Relaxed structures from a DFT study of Mn on Ru's site at the basal ⟨a⟩ edge dislocation in Ru (P63/mmc)

They can include metastable forms and reference structures, such as a clean host or a free molecule. Learned potentials proposed many of the starting structures, and made any amorphous part.

The defect in the perfect supercell (MnRu255), relaxed in PBEsol with the first 18 atoms held:
256
Lattice="21.528 0 0 10.764 16.9908 0 0 0 9.3219" pbc="T T T"
Ru 9.419 6.372 0.775
Ru 12.11 6.372 0.775
Ru 20.183 10.619 0.775
Ru 22.874 10.619 0.775
Ru 10.764 0 1.555
Ru 10.764 4.248 1.555
Ru 21.528 12.743 1.555
Ru 10.764 2.124 3.106
Ru 21.528 14.867 3.106
Ru 9.419 6.372 5.436
Ru 12.11 6.372 5.436
Ru 20.183 10.619 5.436
Ru 22.874 10.619 5.436
Ru 10.764 0 6.216
Ru 10.764 4.248 6.216
Ru 21.528 12.743 6.216
Ru 10.764 2.124 7.767
Ru 21.528 14.867 7.767
Ru 4.032 2.12 0.774
Ru 6.724 2.123 0.775
Ru 9.417 2.124 0.775
Ru 12.11 2.124 0.775
Ru 14.803 2.123 0.775
Ru 17.496 2.12 0.774
Ru 20.202 2.1 0.786
Ru 22.855 2.1 0.785
Ru 4.036 6.37 0.775
Ru 6.727 6.372 0.775
Ru 14.801 6.372 0.775
Ru 17.492 6.37 0.775
Ru 20.183 6.369 0.775
Ru 22.873 6.369 0.775
Ru 6.728 10.621 0.775
Ru 9.419 10.622 0.775
Ru 12.109 10.622 0.775
Ru 14.8 10.621 0.775
Ru 17.491 10.619 0.775
Ru 25.565 10.619 0.775
Ru 9.438 14.891 0.785
Ru 12.09 14.891 0.785
Ru 14.796 14.871 0.774
Ru 17.488 14.868 0.775
Ru 20.181 14.867 0.775
Ru 22.874 14.867 0.775
Ru 25.567 14.868 0.775
Ru 28.26 14.871 0.774
Mn 0 0 1.555
Ru 2.668 0 1.558
Ru 5.377 0 1.556
Ru 8.071 0 1.555
Ru 13.458 0 1.555
Ru 16.152 0 1.556
Ru 18.861 0 1.558
Ru 2.688 4.243 1.554
Ru 5.381 4.247 1.555
Ru 8.073 4.247 1.555
Ru 13.456 4.247 1.555
Ru 16.148 4.247 1.555
Ru 18.841 4.244 1.554
Ru 21.529 4.24 1.555
Ru 5.383 8.495 1.555
Ru 8.074 8.497 1.556
Ru 10.765 8.498 1.555
Ru 13.456 8.497 1.555
Ru 16.147 8.495 1.555
Ru 18.838 8.494 1.555
Ru 21.529 8.493 1.555
Ru 24.22 8.494 1.556
Ru 8.077 12.747 1.555
Ru 13.452 12.747 1.554
Ru 16.145 12.744 1.555
Ru 18.837 12.743 1.555
Ru 24.22 12.744 1.555
Ru 26.912 12.744 1.555
Ru 10.765 12.751 1.555
Ru 2.689 2.122 3.105
Ru 5.38 2.123 3.106
Ru 8.072 2.124 3.106
Ru 13.456 2.124 3.106
Ru 16.148 2.123 3.106
Ru 18.839 2.122 3.105
Ru 21.528 2.099 3.083
Ru 5.382 6.371 3.105
Ru 8.073 6.372 3.105
Ru 10.764 6.372 3.105
Ru 13.455 6.372 3.105
Ru 16.146 6.371 3.105
Ru 18.838 6.369 3.105
Ru 21.528 6.369 3.105
Ru 24.218 6.369 3.105
Ru 8.074 10.623 3.105
Ru 10.764 10.622 3.105
Ru 13.454 10.623 3.105
Ru 16.146 10.62 3.106
Ru 18.837 10.619 3.105
Ru 21.528 10.618 3.105
Ru 24.219 10.619 3.105
Ru 26.91 10.62 3.105
Ru 10.764 14.891 3.084
Ru 13.453 14.87 3.105
Ru 16.144 14.868 3.106
Ru 18.836 14.867 3.106
Ru 24.22 14.867 3.106
Ru 26.912 14.868 3.106
Ru 29.603 14.869 3.105
Ru 1.337 0 3.866
Ru 4.034 0 3.887
Ru 6.726 0 3.886
Ru 9.419 0 3.886
Ru 12.111 0 3.886
Ru 14.803 0 3.886
Ru 17.495 0 3.887
Ru 20.192 0 3.865
Ru 4.036 4.246 3.886
Ru 6.727 4.248 3.886
Ru 9.419 4.248 3.886
Ru 12.11 4.248 3.886
Ru 14.802 4.247 3.886
Ru 17.493 4.246 3.886
Ru 20.186 4.244 3.883
Ru 22.872 4.243 3.884
Ru 6.729 8.496 3.886
Ru 9.419 8.497 3.886
Ru 12.11 8.497 3.886
Ru 14.801 8.496 3.886
Ru 17.493 8.494 3.886
Ru 20.183 8.494 3.886
Ru 22.875 8.494 3.886
Ru 25.565 8.495 3.886
Ru 9.422 12.747 3.883
Ru 12.107 12.747 3.883
Ru 14.8 12.745 3.886
Ru 17.491 12.743 3.886
Ru 20.183 12.743 3.886
Ru 22.874 12.743 3.886
Ru 25.566 12.743 3.886
Ru 28.257 12.745 3.886
Ru 1.343 2.12 5.434
Ru 4.034 2.123 5.437
Ru 6.726 2.124 5.436
Ru 9.418 2.124 5.436
Ru 12.11 2.124 5.436
Ru 14.802 2.124 5.436
Ru 17.494 2.123 5.437
Ru 20.185 2.12 5.434
Ru 4.036 6.371 5.436
Ru 6.727 6.372 5.436
Ru 14.801 6.372 5.436
Ru 17.492 6.37 5.436
Ru 20.183 6.369 5.436
Ru 22.873 6.369 5.436
Ru 6.728 10.621 5.436
Ru 9.419 10.622 5.436
Ru 12.11 10.622 5.435
Ru 14.8 10.62 5.436
Ru 17.492 10.619 5.436
Ru 25.565 10.619 5.436
Ru 9.421 14.871 5.434
Ru 12.107 14.871 5.434
Ru 14.798 14.868 5.437
Ru 17.49 14.867 5.436
Ru 20.182 14.867 5.436
Ru 22.874 14.867 5.436
Ru 25.566 14.867 5.436
Ru 28.258 14.868 5.437
Ru 0.001 0 6.216
Ru 2.687 0 6.215
Ru 5.38 0 6.217
Ru 8.072 0 6.216
Ru 13.456 0 6.216
Ru 16.149 0 6.217
Ru 18.842 0 6.215
Ru 2.69 4.246 6.216
Ru 5.381 4.247 6.216
Ru 8.073 4.248 6.216
Ru 13.456 4.248 6.216
Ru 16.148 4.247 6.216
Ru 18.839 4.245 6.216
Ru 21.529 4.245 6.215
Ru 5.383 8.495 6.216
Ru 8.074 8.497 6.216
Ru 10.765 8.498 6.216
Ru 13.455 8.496 6.216
Ru 16.147 8.495 6.216
Ru 18.838 8.494 6.216
Ru 21.529 8.493 6.216
Ru 24.22 8.494 6.216
Ru 8.075 12.745 6.216
Ru 10.765 12.746 6.215
Ru 13.454 12.745 6.216
Ru 16.145 12.743 6.216
Ru 18.837 12.743 6.216
Ru 24.22 12.743 6.216
Ru 26.912 12.744 6.216
Ru 2.688 2.12 7.767
Ru 5.38 2.124 7.766
Ru 8.072 2.124 7.767
Ru 13.456 2.124 7.767
Ru 16.148 2.124 7.767
Ru 18.84 2.121 7.767
Ru 21.528 2.122 7.766
Ru 5.382 6.371 7.767
Ru 8.073 6.372 7.766
Ru 10.764 6.372 7.766
Ru 13.455 6.372 7.766
Ru 16.147 6.371 7.767
Ru 18.838 6.37 7.766
Ru 21.528 6.368 7.767
Ru 24.218 6.37 7.766
Ru 8.074 10.621 7.766
Ru 10.764 10.623 7.767
Ru 13.454 10.621 7.766
Ru 16.146 10.62 7.767
Ru 18.837 10.619 7.767
Ru 21.528 10.619 7.766
Ru 24.219 10.619 7.766
Ru 26.911 10.62 7.767
Ru 10.764 14.87 7.766
Ru 13.452 14.871 7.767
Ru 16.144 14.867 7.767
Ru 18.836 14.867 7.767
Ru 24.22 14.867 7.767
Ru 26.912 14.867 7.767
Ru 29.604 14.871 7.767
Ru 4.034 0 8.545
Ru 6.725 0 8.547
Ru 9.418 0 8.547
Ru 12.111 0 8.547
Ru 14.804 0 8.547
Ru 17.495 0 8.545
Ru 4.035 4.245 8.547
Ru 6.727 4.247 8.547
Ru 9.419 4.248 8.547
Ru 12.11 4.248 8.547
Ru 14.802 4.248 8.547
Ru 17.494 4.245 8.547
Ru 20.185 4.243 8.55
Ru 22.873 4.243 8.549
Ru 6.728 8.496 8.547
Ru 9.42 8.497 8.547
Ru 12.11 8.497 8.547
Ru 14.801 8.496 8.547
Ru 17.492 8.494 8.547
Ru 20.184 8.493 8.547
Ru 22.874 8.493 8.547
Ru 25.565 8.495 8.547
Ru 9.421 12.747 8.549
Ru 12.108 12.748 8.55
Ru 14.799 12.745 8.547
Ru 17.491 12.743 8.547
Ru 20.183 12.743 8.547
Ru 22.874 12.743 8.547
Ru 25.566 12.743 8.547
Ru 28.258 12.745 8.547
Ru 1.331 0 8.563
Ru 20.198 0 8.563
